Relaxed structures from a DFT study of Ta on Mo's site in free-standing monolayer MoS2 (2H) under 2% biaxial tension

They can include metastable forms and reference structures, such as a clean host or a free molecule. Learned potentials proposed many of the starting structures, and made any amorphous part.

A slab (Mo35S72Ta, charge +2, net moment 1 μB), relaxed in r2SCAN+rVV10:
108
Lattice="19.4144 0 0 -9.7072 16.8134 0 0 0 19" pbc="T T F"
S -0.003 1.916 7.969
S 3.242 1.87 7.969
S 6.476 1.868 7.969
S 9.71 1.869 7.971
S 12.941 1.867 7.971
S 16.177 1.868 7.978
S -1.624 4.704 7.965
S 1.624 4.695 7.966
S 4.855 4.674 7.966
S 8.091 4.67 7.97
S 11.327 4.669 7.971
S 14.56 4.672 7.969
S -3.237 7.48 7.967
S 0 7.486 7.966
S 3.237 7.481 7.964
S 6.472 7.473 7.969
S 9.709 7.472 7.97
S 12.943 7.471 7.969
S -4.847 10.269 7.968
S -1.616 10.276 7.969
S 1.617 10.277 7.969
S 4.848 10.271 7.967
S 8.087 10.273 7.969
S 11.327 10.272 7.969
S -6.453 13.06 7.97
S -3.225 13.072 7.969
S 0.001 13.076 7.971
S 3.225 13.071 7.97
S 6.453 13.061 7.971
S 9.709 13.071 7.971
S -8.045 15.853 7.959
S -4.829 15.872 7.97
S -1.609 15.877 7.97
S 1.611 15.877 7.971
S 4.822 15.867 7.969
S 8.045 15.857 7.971
Mo 3.268 -0.001 9.499
Mo 6.487 -0.001 9.502
Mo 9.707 0.002 9.505
Mo 12.93 -0.002 9.506
Mo 1.629 2.831 9.498
Mo 4.855 2.804 9.499
Mo 8.092 2.801 9.502
Mo 11.326 2.803 9.505
Mo 14.56 2.803 9.504
Mo -1.625 2.85 9.5
Mo -3.241 5.617 9.502
Mo 0.001 5.623 9.499
Mo 3.241 5.617 9.498
Mo 6.475 5.606 9.5
Mo 9.706 5.605 9.502
Mo 12.943 5.603 9.503
Mo -4.855 8.406 9.502
Mo -1.617 8.41 9.502
Mo 1.621 8.412 9.501
Mo 4.851 8.408 9.5
Mo 8.09 8.404 9.501
Mo 11.327 8.406 9.502
Mo -6.463 11.197 9.502
Mo -3.23 11.207 9.503
Mo -0.001 11.21 9.504
Mo 3.233 11.204 9.503
Mo 6.463 11.198 9.502
Mo 9.706 11.207 9.501
Mo -8.071 13.984 9.5
Mo -4.84 14.004 9.502
Mo -1.612 14.007 9.504
Mo 1.615 14.009 9.506
Mo 4.838 14.001 9.505
Mo 8.07 13.988 9.502
Ta -9.688 16.803 9.499
Mo 6.427 16.796 9.503
S -0.001 1.916 11.029
S 3.242 1.871 11.028
S 6.474 1.869 11.033
S 9.708 1.87 11.037
S 12.941 1.868 11.039
S 16.18 1.869 11.027
S -1.622 4.703 11.037
S 1.624 4.694 11.03
S 4.854 4.674 11.031
S 8.089 4.671 11.033
S 11.326 4.671 11.036
S 14.561 4.673 11.037
S -3.236 7.48 11.037
S 0.002 7.484 11.036
S 3.237 7.479 11.035
S 6.471 7.472 11.031
S 9.708 7.472 11.033
S 12.943 7.472 11.036
S -4.848 10.27 11.036
S -1.616 10.275 11.037
S 1.617 10.275 11.037
S 4.849 10.269 11.037
S 8.087 10.273 11.034
S 11.327 10.273 11.033
S -6.454 13.061 11.032
S -3.227 13.072 11.037
S 0 13.075 11.039
S 3.226 13.07 11.04
S 6.455 13.06 11.035
S 9.709 13.071 11.031
S -8.045 15.855 11.04
S -4.831 15.874 11.032
S -1.611 15.877 11.038
S 1.611 15.877 11.041
S 4.824 15.867 11.041
S 8.048 15.858 11.032

A slab (Mo35S72Ta, charge +1), relaxed in r2SCAN+rVV10:
108
Lattice="19.4144 0 0 -9.7072 16.8134 0 0 0 19" pbc="T T F"
S 0.002 1.913 7.968
S 3.243 1.874 7.977
S 6.477 1.87 7.969
S 9.708 1.87 7.963
S 12.939 1.87 7.965
S 16.176 1.873 7.974
S -1.622 4.696 7.974
S 1.625 4.694 7.976
S 4.856 4.675 7.973
S 8.091 4.672 7.967
S 11.325 4.672 7.965
S 14.56 4.676 7.968
S -3.235 7.481 7.967
S 0.001 7.485 7.968
S 3.237 7.48 7.968
S 6.472 7.472 7.968
S 9.707 7.471 7.966
S 12.944 7.473 7.966
S -4.845 10.269 7.964
S -1.614 10.275 7.964
S 1.616 10.274 7.964
S 4.847 10.268 7.964
S 8.088 10.269 7.968
S 11.328 10.269 7.967
S -6.453 13.06 7.969
S -3.224 13.07 7.962
S 0.001 13.072 7.961
S 3.226 13.069 7.961
S 6.456 13.059 7.968
S 9.708 13.07 7.972
S -8.051 15.858 7.965
S -4.829 15.873 7.969
S -1.609 15.876 7.961
S 1.61 15.876 7.96
S 4.831 15.873 7.967
S 8.055 15.859 7.964
Ta 0.001 0 9.501
Mo -1.628 2.833 9.504
Mo 1.63 2.831 9.506
Mo 4.858 2.804 9.504
Mo 8.094 2.803 9.5
Mo 11.323 2.803 9.498
Mo 14.56 2.804 9.499
Mo -3.241 5.619 9.503
Mo 0.001 5.623 9.506
Mo 3.242 5.619 9.506
Mo 6.475 5.607 9.504
Mo 9.708 5.605 9.501
Mo 12.942 5.607 9.5
Mo -4.851 8.408 9.501
Mo -1.616 8.414 9.503
Mo 1.618 8.414 9.504
Mo 4.852 8.408 9.503
Mo 8.09 8.404 9.501
Mo 11.326 8.404 9.5
Mo -6.461 11.197 9.499
Mo -3.228 11.205 9.499
Mo 0.001 11.209 9.499
Mo 3.23 11.206 9.499
Mo 6.462 11.197 9.499
Mo 9.708 11.206 9.5
Mo -8.068 13.986 9.5
Mo -4.837 14.002 9.498
Mo -1.611 14.007 9.497
Mo 1.613 14.007 9.496
Mo 4.839 14.002 9.496
Mo 8.071 13.988 9.499
Mo -6.439 16.808 9.502
Mo -3.219 16.811 9.499
Mo 0.001 16.811 9.496
Mo 3.221 16.812 9.496
Mo 6.441 16.808 9.498
S 0 1.909 11.04
S 3.245 1.871 11.031
S 6.48 1.867 11.034
S 9.71 1.867 11.033
S 12.938 1.868 11.03
S 16.172 1.87 11.027
S -1.624 4.695 11.035
S 1.625 4.694 11.036
S 4.859 4.675 11.037
S 8.093 4.671 11.036
S 11.325 4.67 11.034
S 14.557 4.674 11.033
S -3.236 7.483 11.038
S 0 7.487 11.04
S 3.238 7.483 11.04
S 6.473 7.474 11.037
S 9.708 7.471 11.035
S 12.943 7.473 11.035
S -4.845 10.271 11.036
S -1.614 10.278 11.037
S 1.616 10.279 11.037
S 4.847 10.272 11.036
S 8.088 10.271 11.032
S 11.329 10.27 11.032
S -6.452 13.06 11.029
S -3.223 13.071 11.034
S 0.002 13.075 11.033
S 3.225 13.072 11.033
S 6.454 13.061 11.028
S 9.708 13.069 11.027
S -8.05 15.856 11.036
S -4.828 15.871 11.03
S -1.607 15.875 11.033
S 1.611 15.875 11.031
S 4.83 15.873 11.026
S 8.053 15.858 11.035

A slab (Mo35S72Ta, charge +1, net moment 2 μB), relaxed in r2SCAN+rVV10:
108
Lattice="19.4144 0 0 -9.7072 16.8134 0 0 0 19" pbc="T T F"
S -0.003 1.913 7.966
S 3.242 1.869 7.968
S 6.474 1.867 7.967
S 9.708 1.868 7.966
S 12.941 1.867 7.965
S 16.179 1.868 7.974
S -1.622 4.701 7.961
S 1.623 4.69 7.965
S 4.853 4.672 7.967
S 8.089 4.669 7.968
S 11.326 4.669 7.966
S 14.561 4.672 7.965
S -3.237 7.479 7.964
S 0.001 7.482 7.964
S 3.236 7.478 7.964
S 6.471 7.472 7.968
S 9.708 7.471 7.967
S 12.943 7.471 7.965
S -4.848 10.27 7.965
S -1.616 10.275 7.965
S 1.617 10.275 7.965
S 4.848 10.271 7.963
S 8.087 10.273 7.966
S 11.327 10.272 7.966
S -6.456 13.062 7.965
S -3.229 13.073 7.965
S 0 13.075 7.965
S 3.227 13.071 7.964
S 6.456 13.062 7.964
S 9.709 13.07 7.967
S -8.046 15.854 7.954
S -4.833 15.873 7.966
S -1.612 15.876 7.966
S 1.611 15.876 7.964
S 4.824 15.867 7.96
S 8.048 15.859 7.965
Mo 3.266 0 9.501
Mo 9.706 0.001 9.501
Mo -1.626 2.85 9.5
Mo 1.63 2.826 9.5
Mo 4.855 2.804 9.501
Mo 8.091 2.8 9.5
Mo 11.326 2.802 9.5
Mo 14.559 2.803 9.5
Mo -3.239 5.616 9.5
Mo 0 5.62 9.5
Mo 3.238 5.615 9.5
Mo 6.474 5.605 9.5
Mo 9.706 5.604 9.5
Mo 12.943 5.602 9.5
Mo -1.618 8.409 9.5
Mo 1.621 8.411 9.5
Mo 4.85 8.408 9.5
Mo 8.089 8.403 9.499
Mo 11.327 8.405 9.499
Mo 14.559 8.406 9.5
Mo -6.463 11.198 9.5
Mo -3.231 11.207 9.5
Mo -0.001 11.209 9.5
Mo 3.233 11.204 9.5
Mo 6.463 11.2 9.499
Mo 9.705 11.205 9.499
Mo -8.075 13.983 9.5
Mo -4.843 14.005 9.5
Mo -1.613 14.007 9.501
Mo 1.615 14.009 9.5
Mo 4.84 14.002 9.5
Mo 8.074 13.987 9.499
Ta -9.684 16.799 9.5
Mo -3.223 16.811 9.501
Mo 3.224 16.81 9.5
Mo 6.426 16.796 9.5
S -0.003 1.913 11.034
S 3.241 1.869 11.033
S 6.474 1.867 11.034
S 9.708 1.868 11.034
S 12.941 1.867 11.035
S 16.179 1.868 11.026
S -1.622 4.701 11.039
S 1.623 4.69 11.035
S 4.853 4.673 11.034
S 8.09 4.67 11.032
S 11.326 4.669 11.033
S 14.561 4.672 11.035
S -3.237 7.479 11.036
S 0.001 7.482 11.036
S 3.236 7.478 11.036
S 6.471 7.472 11.032
S 9.708 7.472 11.032
S 12.943 7.471 11.034
S -4.849 10.27 11.035
S -1.616 10.275 11.036
S 1.617 10.275 11.035
S 4.849 10.271 11.036
S 8.087 10.273 11.033
S 11.326 10.272 11.033
S -6.457 13.061 11.034
S -3.229 13.072 11.036
S 0.001 13.075 11.036
S 3.227 13.071 11.036
S 6.457 13.062 11.034
S 9.709 13.07 11.032
S -8.046 15.853 11.046
S -4.834 15.873 11.035
S -1.612 15.876 11.036
S 1.612 15.876 11.036
S 4.824 15.867 11.039
S 8.048 15.858 11.034

A slab (Mo35S72Ta, net moment 1 μB), relaxed in r2SCAN+rVV10:
108
Lattice="19.4144 0 0 -9.7072 16.8134 0 0 0 19" pbc="T T F"
S 0.001 1.911 7.96
S 3.243 1.872 7.971
S 6.477 1.868 7.966
S 9.708 1.868 7.963
S 12.94 1.868 7.964
S 16.175 1.871 7.97
S -1.622 4.693 7.967
S 1.624 4.692 7.967
S 4.856 4.674 7.967
S 8.091 4.671 7.964
S 11.325 4.671 7.964
S 14.56 4.675 7.965
S -3.235 7.481 7.963
S 0.001 7.484 7.963
S 3.237 7.48 7.963
S 6.472 7.472 7.965
S 9.708 7.472 7.964
S 12.944 7.473 7.964
S -4.846 10.27 7.962
S -1.615 10.276 7.962
S 1.616 10.276 7.962
S 4.848 10.27 7.962
S 8.088 10.271 7.966
S 11.329 10.271 7.966
S -6.454 13.062 7.966
S -3.226 13.072 7.963
S 0 13.074 7.961
S 3.227 13.071 7.962
S 6.457 13.061 7.966
S 9.709 13.07 7.97
S -8.053 15.859 7.961
S -4.832 15.873 7.966
S -1.611 15.876 7.962
S 1.611 15.876 7.961
S 4.832 15.872 7.965
S 8.053 15.858 7.96
Ta -0.001 0 9.5
Mo -1.629 2.831 9.5
Mo 1.631 2.83 9.501
Mo 4.858 2.804 9.501
Mo 8.093 2.803 9.5
Mo 11.324 2.803 9.499
Mo 14.559 2.804 9.499
Mo -3.239 5.618 9.5
Mo 0.001 5.621 9.501
Mo 3.24 5.618 9.501
Mo 6.474 5.606 9.501
Mo 9.708 5.604 9.5
Mo 12.943 5.606 9.499
Mo -4.851 8.408 9.499
Mo -1.617 8.413 9.5
Mo 1.618 8.413 9.5
Mo 4.852 8.408 9.5
Mo 8.09 8.405 9.5
Mo 11.326 8.404 9.5
Mo -6.461 11.199 9.5
Mo -3.229 11.206 9.499
Mo 0.001 11.209 9.499
Mo 3.231 11.206 9.499
Mo 6.462 11.198 9.499
Mo 9.708 11.205 9.5
Mo -8.07 13.986 9.5
Mo -4.839 14.003 9.5
Mo -1.612 14.008 9.499
Mo 1.613 14.007 9.498
Mo 4.84 14.003 9.498
Mo 8.072 13.987 9.5
Mo -6.44 16.81 9.501
Mo -3.221 16.81 9.5
Mo 0 16.811 9.499
Mo 3.223 16.81 9.498
Mo 6.441 16.809 9.499
S 0 1.91 11.04
S 3.243 1.872 11.031
S 6.478 1.867 11.035
S 9.709 1.868 11.035
S 12.939 1.868 11.033
S 16.174 1.871 11.029
S -1.623 4.693 11.034
S 1.624 4.692 11.035
S 4.857 4.674 11.035
S 8.092 4.671 11.036
S 11.326 4.671 11.035
S 14.559 4.674 11.034
S -3.235 7.481 11.037
S 0.001 7.484 11.037
S 3.237 7.481 11.038
S 6.472 7.473 11.036
S 9.708 7.472 11.036
S 12.944 7.473 11.035
S -4.846 10.27 11.037
S -1.614 10.277 11.037
S 1.616 10.277 11.037
S 4.847 10.271 11.037
S 8.087 10.271 11.034
S 11.329 10.271 11.034
S -6.454 13.061 11.034
S -3.225 13.072 11.036
S 0.001 13.074 11.036
S 3.227 13.072 11.035
S 6.456 13.062 11.033
S 9.708 13.07 11.03
S -8.053 15.858 11.039
S -4.832 15.873 11.034
S -1.61 15.875 11.036
S 1.611 15.875 11.035
S 4.832 15.872 11.032
S 8.053 15.858 11.04

A slab (Mo35S72Ta, charge +1), relaxed in HSE06:
108
Lattice="19.28 0 0 -9.64 16.697 0 0 0 19" pbc="T T F"
S 0.001 1.914 7.977
S 3.221 1.86 7.986
S 6.434 1.857 7.977
S 9.639 1.857 7.971
S 12.845 1.858 7.972
S 16.06 1.86 7.982
S 4.825 4.644 7.979
S 8.034 4.64 7.975
S 11.244 4.64 7.972
S 14.455 4.645 7.975
S -1.615 4.672 7.98
S 1.616 4.67 7.983
S -3.215 7.433 7.972
S 0.001 7.437 7.973
S 3.215 7.431 7.974
S 6.427 7.419 7.975
S 9.639 7.418 7.974
S 12.852 7.421 7.973
S -4.811 10.196 7.971
S -1.603 10.204 7.971
S 1.604 10.204 7.97
S 4.811 10.194 7.971
S 8.031 10.195 7.976
S 11.249 10.196 7.976
S -6.402 12.962 7.98
S -3.199 12.977 7.971
S 0 12.982 7.968
S 3.199 12.977 7.968
S 6.404 12.962 7.977
S 9.641 12.977 7.983
S -7.982 15.74 7.977
S 7.984 15.741 7.974
S -4.788 15.761 7.98
S -1.597 15.765 7.97
S 1.595 15.765 7.967
S 4.787 15.76 7.975
Ta 0.001 -0.001 9.501
Mo 12.832 -0.001 9.496
Mo -1.619 2.823 9.501
Mo 1.618 2.821 9.504
Mo 4.824 2.784 9.504
Mo 8.038 2.785 9.502
Mo 11.243 2.784 9.499
Mo 14.457 2.785 9.499
Mo -3.223 5.585 9.501
Mo 0 5.59 9.504
Mo 3.222 5.584 9.505
Mo 6.43 5.568 9.504
Mo 9.64 5.565 9.502
Mo 12.85 5.568 9.5
Mo -4.818 8.35 9.501
Mo 4.818 8.349 9.503
Mo 8.033 8.344 9.502
Mo 11.247 8.344 9.502
Mo -1.606 8.357 9.502
Mo 1.606 8.357 9.502
Mo -6.415 11.114 9.501
Mo -3.205 11.126 9.5
Mo 0 11.131 9.499
Mo 3.206 11.127 9.499
Mo 6.415 11.114 9.5
Mo 9.64 11.127 9.501
Mo -8.006 13.883 9.502
Mo -4.799 13.902 9.501
Mo -1.599 13.909 9.499
Mo 1.599 13.909 9.497
Mo 4.8 13.902 9.497
Mo 8.006 13.885 9.5
Mo -6.386 16.689 9.503
Mo -3.192 16.695 9.501
Mo 0 16.695 9.498
Mo 6.386 16.687 9.498
S -0.002 1.912 11.028
S 3.222 1.859 11.022
S 6.437 1.855 11.028
S 9.642 1.855 11.027
S 12.845 1.856 11.023
S 16.058 1.858 11.016
S 4.826 4.644 11.03
S 8.037 4.639 11.03
S 11.245 4.638 11.028
S 14.454 4.643 11.026
S -1.617 4.671 11.024
S 1.614 4.67 11.026
S -3.216 7.433 11.031
S 0 7.439 11.032
S 3.215 7.433 11.033
S 6.428 7.421 11.031
S 9.64 7.418 11.03
S 12.852 7.42 11.029
S -4.81 10.196 11.031
S -1.603 10.206 11.03
S 1.604 10.207 11.03
S 4.811 10.197 11.03
S 8.03 10.197 11.027
S 11.25 10.196 11.027
S -6.402 12.962 11.023
S -3.197 12.977 11.029
S 0.001 12.983 11.028
S 3.198 12.979 11.027
S 6.402 12.963 11.02
S 9.64 12.978 11.019
S -7.983 15.739 11.027
S 7.981 15.74 11.025
S -4.786 15.759 11.024
S -1.594 15.764 11.029
S 1.596 15.765 11.026
S 4.786 15.76 11.019

A slab (Mo35S72Ta, net moment 1 μB), relaxed in HSE06:
108
Lattice="19.28 0 0 -9.64 16.697 0 0 0 19" pbc="T T F"
S -0.001 1.911 7.969
S 3.22 1.859 7.979
S 6.433 1.855 7.973
S 9.64 1.855 7.972
S 12.847 1.855 7.974
S 16.06 1.858 7.98
S 4.823 4.643 7.973
S 8.034 4.639 7.972
S 11.245 4.639 7.972
S 14.457 4.643 7.974
S -1.614 4.667 7.974
S 1.614 4.666 7.974
S -3.215 7.431 7.97
S 0 7.435 7.97
S 3.214 7.43 7.97
S 6.427 7.421 7.972
S 9.64 7.419 7.972
S 12.853 7.42 7.972
S -4.813 10.198 7.97
S -1.604 10.205 7.97
S 1.604 10.205 7.97
S 4.812 10.198 7.97
S 8.03 10.198 7.973
S 11.249 10.198 7.973
S -6.406 12.966 7.974
S -3.202 12.98 7.97
S 0 12.983 7.97
S 3.201 12.979 7.971
S 6.406 12.966 7.974
S 9.64 12.978 7.979
S -7.985 15.741 7.968
S 7.984 15.741 7.97
S -4.793 15.761 7.974
S -1.598 15.765 7.97
S 1.597 15.765 7.971
S 4.791 15.76 7.974
Ta 0.002 -0.001 9.5
Mo -1.62 2.82 9.5
Mo 1.62 2.817 9.5
Mo 4.824 2.785 9.5
Mo 8.036 2.784 9.5
Mo 11.244 2.784 9.501
Mo 14.456 2.785 9.501
Mo -3.22 5.582 9.5
Mo 0 5.586 9.5
Mo 3.219 5.582 9.5
Mo 6.429 5.567 9.5
Mo 9.64 5.566 9.5
Mo 12.851 5.567 9.5
Mo -4.819 8.349 9.5
Mo 4.818 8.349 9.5
Mo 8.033 8.345 9.5
Mo 11.247 8.345 9.5
Mo -1.607 8.356 9.5
Mo 1.606 8.356 9.5
Mo -6.416 11.118 9.5
Mo -3.207 11.128 9.5
Mo 0 11.131 9.5
Mo 3.207 11.127 9.501
Mo 6.415 11.118 9.5
Mo 9.64 11.126 9.5
Mo -8.01 13.883 9.5
Mo -4.803 13.904 9.5
Mo -1.601 13.911 9.5
Mo 1.6 13.91 9.501
Mo 4.802 13.903 9.501
Mo 8.01 13.885 9.5
Mo -6.389 16.692 9.5
Mo -3.197 16.693 9.5
Mo -0.001 16.695 9.501
Mo 3.196 16.694 9.501
Mo 6.387 16.689 9.501
S 0 1.911 11.031
S 3.22 1.859 11.021
S 6.432 1.855 11.027
S 9.64 1.856 11.029
S 12.847 1.855 11.028
S 16.061 1.859 11.021
S 4.823 4.643 11.027
S 8.034 4.639 11.028
S 11.245 4.639 11.028
S 14.457 4.643 11.027
S -1.613 4.668 11.026
S 1.614 4.666 11.026
S -3.215 7.431 11.03
S 0 7.434 11.03
S 3.214 7.43 11.03
S 6.427 7.42 11.028
S 9.64 7.419 11.028
S 12.853 7.421 11.028
S -4.813 10.198 11.03
S -1.604 10.205 11.03
S 1.604 10.205 11.031
S 4.812 10.197 11.031
S 8.03 10.198 11.027
S 11.249 10.198 11.027
S -6.406 12.966 11.026
S -3.202 12.98 11.03
S 0 12.983 11.031
S 3.201 12.979 11.031
S 6.406 12.966 11.027
S 9.64 12.978 11.021
S -7.985 15.741 11.032
S 7.985 15.741 11.031
S -4.793 15.761 11.026
S -1.598 15.765 11.031
S 1.597 15.765 11.031
S 4.791 15.76 11.027

A slab (Mo35S72Ta, charge -1), relaxed in r2SCAN+rVV10:
108
Lattice="19.4144 0 0 -9.7072 16.8134 0 0 0 19" pbc="T T F"
S 0 1.902 7.95
S 3.24 1.87 7.967
S 6.474 1.865 7.965
S 9.708 1.866 7.964
S 12.942 1.866 7.965
S 16.175 1.869 7.967
S -1.621 4.682 7.963
S 1.621 4.682 7.963
S 4.853 4.672 7.965
S 8.089 4.67 7.965
S 11.326 4.67 7.965
S 14.562 4.672 7.965
S -3.234 7.477 7.963
S 0 7.477 7.964
S 3.235 7.477 7.963
S 6.47 7.473 7.965
S 9.707 7.472 7.965
S 12.945 7.473 7.965
S -4.848 10.272 7.963
S -1.616 10.275 7.963
S 1.616 10.275 7.963
S 4.849 10.272 7.962
S 8.087 10.274 7.966
S 11.328 10.274 7.966
S -6.462 13.067 7.963
S -3.231 13.073 7.963
S 0 13.074 7.962
S 3.232 13.074 7.963
S 6.463 13.068 7.963
S 9.708 13.072 7.967
S -8.06 15.861 7.95
S -4.842 15.875 7.962
S -1.614 15.875 7.962
S 1.614 15.875 7.962
S 4.842 15.875 7.962
S 8.06 15.861 7.951
Ta 0 0 9.5
Mo 3.26 0 9.5
Mo 16.155 0 9.5
Mo -1.63 2.821 9.5
Mo 1.631 2.822 9.5
Mo 4.857 2.803 9.5
Mo 8.091 2.801 9.499
Mo 11.325 2.801 9.499
Mo 14.559 2.803 9.5
Mo -3.235 5.614 9.5
Mo 0 5.613 9.5
Mo 3.235 5.613 9.5
Mo 6.471 5.605 9.5
Mo 9.707 5.604 9.5
Mo 12.944 5.605 9.5
Mo -4.851 8.408 9.5
Mo -1.617 8.41 9.5
Mo 1.617 8.41 9.5
Mo 4.851 8.408 9.5
Mo 8.088 8.406 9.5
Mo 11.326 8.405 9.5
Mo -6.462 11.203 9.5
Mo -3.231 11.206 9.5
Mo 0 11.208 9.499
Mo 3.232 11.207 9.499
Mo 6.462 11.204 9.5
Mo 9.707 11.206 9.5
Mo -4.846 14.006 9.5
Mo -1.614 14.008 9.499
Mo 1.615 14.008 9.499
Mo 4.846 14.007 9.5
Mo 8.079 13.989 9.5
Mo 11.336 13.989 9.5
Mo -3.227 16.808 9.499
Mo 0 16.81 9.499
Mo 3.228 16.807 9.499
S 3.24 1.87 11.033
S 6.474 1.865 11.034
S 9.708 1.866 11.034
S 12.941 1.865 11.034
S 16.175 1.87 11.033
S -1.621 4.682 11.037
S 1.621 4.682 11.037
S 4.853 4.672 11.035
S 8.089 4.669 11.035
S 11.326 4.669 11.034
S 14.562 4.672 11.035
S -3.234 7.477 11.037
S 0 7.477 11.037
S 3.235 7.477 11.037
S 6.47 7.473 11.035
S 9.707 7.472 11.035
S 12.944 7.473 11.035
S -4.848 10.272 11.037
S -1.615 10.275 11.037
S 1.616 10.275 11.036
S 4.848 10.273 11.037
S 8.086 10.274 11.034
S 11.328 10.273 11.034
S -6.462 13.067 11.037
S -3.231 13.074 11.036
S 0 13.074 11.036
S 3.231 13.074 11.036
S 6.462 13.068 11.037
S 9.708 13.072 11.035
S -8.059 15.861 11.05
S -4.842 15.875 11.037
S -1.614 15.875 11.036
S 1.614 15.875 11.036
S 4.842 15.875 11.037
S 0 1.901 11.05
S 8.061 15.861 11.05

A slab (Mo35S72Ta, charge -1), relaxed in HSE06:
108
Lattice="19.28 0 0 -9.64 16.697 0 0 0 19" pbc="T T F"
S 0 1.897 7.955
S 3.218 1.858 7.976
S 6.43 1.853 7.973
S 9.64 1.854 7.972
S 12.851 1.854 7.973
S 16.062 1.858 7.976
S 4.82 4.641 7.974
S 8.033 4.638 7.973
S 11.247 4.638 7.973
S 14.46 4.641 7.974
S -1.611 4.652 7.971
S 1.611 4.652 7.971
S -3.212 7.427 7.971
S 0 7.426 7.972
S 3.212 7.426 7.971
S 6.426 7.421 7.973
S 9.64 7.421 7.973
S 12.855 7.422 7.973
S -4.814 10.201 7.971
S -1.605 10.205 7.971
S 1.605 10.204 7.971
S 4.815 10.201 7.971
S 8.031 10.202 7.974
S 11.25 10.202 7.974
S -6.416 12.976 7.971
S -3.209 12.983 7.972
S 0 12.984 7.971
S 3.209 12.983 7.971
S 6.417 12.976 7.97
S 9.64 12.981 7.976
S -7.997 15.748 7.955
S 7.997 15.748 7.955
S -4.806 15.766 7.971
S -1.602 15.766 7.971
S 1.602 15.765 7.97
S 4.806 15.765 7.97
Ta 0 0 9.5
Mo 3.241 0.002 9.5
Mo 16.039 0.001 9.5
Mo 1.622 2.806 9.5
Mo 4.825 2.785 9.5
Mo 8.035 2.782 9.5
Mo 11.245 2.782 9.5
Mo 14.456 2.785 9.5
Mo 17.658 2.806 9.5
Mo -3.214 5.577 9.5
Mo 0 5.575 9.5
Mo 3.214 5.576 9.5
Mo 6.427 5.567 9.5
Mo 9.64 5.566 9.5
Mo 12.853 5.567 9.5
Mo -4.817 8.35 9.5
Mo 4.817 8.35 9.5
Mo 8.032 8.347 9.5
Mo 11.248 8.347 9.5
Mo -1.606 8.353 9.5
Mo 1.606 8.353 9.5
Mo -6.417 11.125 9.5
Mo -3.209 11.129 9.5
Mo 0 11.131 9.5
Mo 3.209 11.129 9.5
Mo 6.417 11.125 9.5
Mo 9.64 11.126 9.5
Mo -4.812 13.909 9.5
Mo -1.603 13.911 9.5
Mo 1.603 13.911 9.499
Mo 4.812 13.909 9.499
Mo 8.021 13.889 9.5
Mo 11.259 13.889 9.5
Mo -3.204 16.692 9.5
Mo 0 16.694 9.499
Mo 3.204 16.692 9.499
S 0 1.897 11.045
S 3.219 1.858 11.024
S 6.43 1.853 11.027
S 9.64 1.853 11.027
S 12.851 1.853 11.026
S 16.062 1.858 11.024
S 4.82 4.641 11.027
S 8.034 4.638 11.027
S 11.247 4.638 11.027
S 14.46 4.641 11.027
S -1.611 4.652 11.029
S 1.611 4.652 11.03
S -3.212 7.427 11.029
S 0 7.427 11.029
S 3.212 7.426 11.029
S 6.426 7.421 11.027
S 9.64 7.421 11.027
S 12.855 7.421 11.027
S -4.814 10.202 11.029
S -1.604 10.205 11.029
S 1.605 10.205 11.029
S 4.815 10.202 11.029
S 8.03 10.202 11.027
S 11.25 10.202 11.027
S -6.416 12.976 11.029
S -3.208 12.984 11.028
S 0 12.984 11.028
S 3.208 12.984 11.028
S 6.416 12.976 11.029
S 9.64 12.981 11.025
S -7.997 15.749 11.045
S 7.997 15.748 11.045
S -4.806 15.766 11.029
S -1.602 15.765 11.029
S 1.602 15.765 11.028
S 4.806 15.765 11.029
